Relaxed surfaces of NaCuTe (F-43m)

Miller indices refer to the conventional cell with roughly a = 6.4 Å. A slab's termination, or an adsorbate's site, needn't be the most stable one. Unless it was free, the lattice is the bulk crystal's, which may come from another functional.

A (100) slab (10 Cu, 10 Na and 10 Te atoms), relaxed in r2SCAN+rVV10:
30
Lattice="6.3453 0 0 0 6.3453 0 0 0 30.6832" pbc="T T F"
Na 6.275 0.072 8.494
Na 3.243 3.101 8.494
Te 0.018 3.191 9.018
Te 3.155 6.327 9.018
Cu 1.586 4.759 10.359
Cu 1.586 1.586 10.484
Cu 4.759 4.759 10.477
Na 3.264 0.085 12.168
Na 6.254 3.088 12.168
Te 3.151 3.19 12.152
Te 0.021 6.328 12.152
Cu 1.586 4.759 13.63
Cu 4.759 1.586 13.898
Na 0.085 0 15.342
Te 3.181 0 15.342
Na 3.088 3.173 15.342
Te 6.337 3.173 15.342
Cu 4.759 4.759 16.785
Cu 1.586 1.586 17.053
Te 0.021 0.017 18.531
Te 3.151 3.156 18.531
Na 6.254 3.257 18.515
Na 3.264 6.261 18.515
Cu 4.759 1.586 20.206
Cu 1.586 4.759 20.199
Cu 1.586 1.586 20.324
Te 3.155 0.018 21.665
Te 0.018 3.154 21.665
Na 3.243 3.244 22.19
Na 6.275 6.274 22.19

A (100) slab (5 Cu, 5 Na and 5 Te atoms), relaxed in r2SCAN+rVV10 with the first 6 atoms held:
15
Lattice="4.4868 0 0 0 4.4868 0 0 0 29.0969" pbc="T T F"
Na 0 0 12.169
Te 2.243 2.243 12.169
Cu 0 2.243 13.755
Te 0 0 15.342
Na 2.243 2.243 15.342
Cu 2.243 0 16.928
Cu 0 2.243 7.706
Te 0 0 8.852
Na 2.243 2.243 9.098
Cu 2.243 0 10.666
Te 2.243 2.243 18.449
Na 0 0 18.566
Cu 0 2.243 20.203
Te 0 0 21.587
Na 2.243 2.243 22.094

A (310) slab (11 Cu, 11 Na and 11 Te atoms), relaxed in r2SCAN+rVV10 with the first 9 atoms held:
33
Lattice="6.3453 0 0 0 10.0328 0 0 0 24.8528" pbc="T T F"
Na 0 2.007 11.423
Te 3.173 2.007 11.423
Cu 1.586 7.023 11.423
Cu 4.759 0 12.426
Te 0 5.016 12.426
Na 3.173 5.016 12.426
Cu 1.586 3.01 13.43
Na 0 8.026 13.43
Te 3.173 8.026 13.43
Na 3.558 3.145 7.313
Te 3.075 10.018 7.33
Na 6.261 0.237 7.423
Te 0.095 3.164 8.416
Cu 4.453 8.379 8.684
Cu 2.032 1.505 9.11
Na 0.11 6.152 9.056
Te 3.23 6.147 9.408
Cu 2.194 3.854 9.767
Cu 4.696 4.056 10.256
Te 6.195 8.977 10.456
Na 2.826 9.23 10.502
Na 2.826 0.803 14.351
Te 6.195 1.056 14.397
Cu 4.696 5.977 14.597
Cu 2.194 6.179 15.085
Te 3.23 3.886 15.445
Cu 2.032 8.528 15.742
Na 0.11 3.881 15.797
Cu 4.453 1.654 16.169
Te 0.095 6.869 16.437
Na 6.261 9.796 17.43
Te 3.075 0.015 17.523
Na 3.558 6.888 17.54
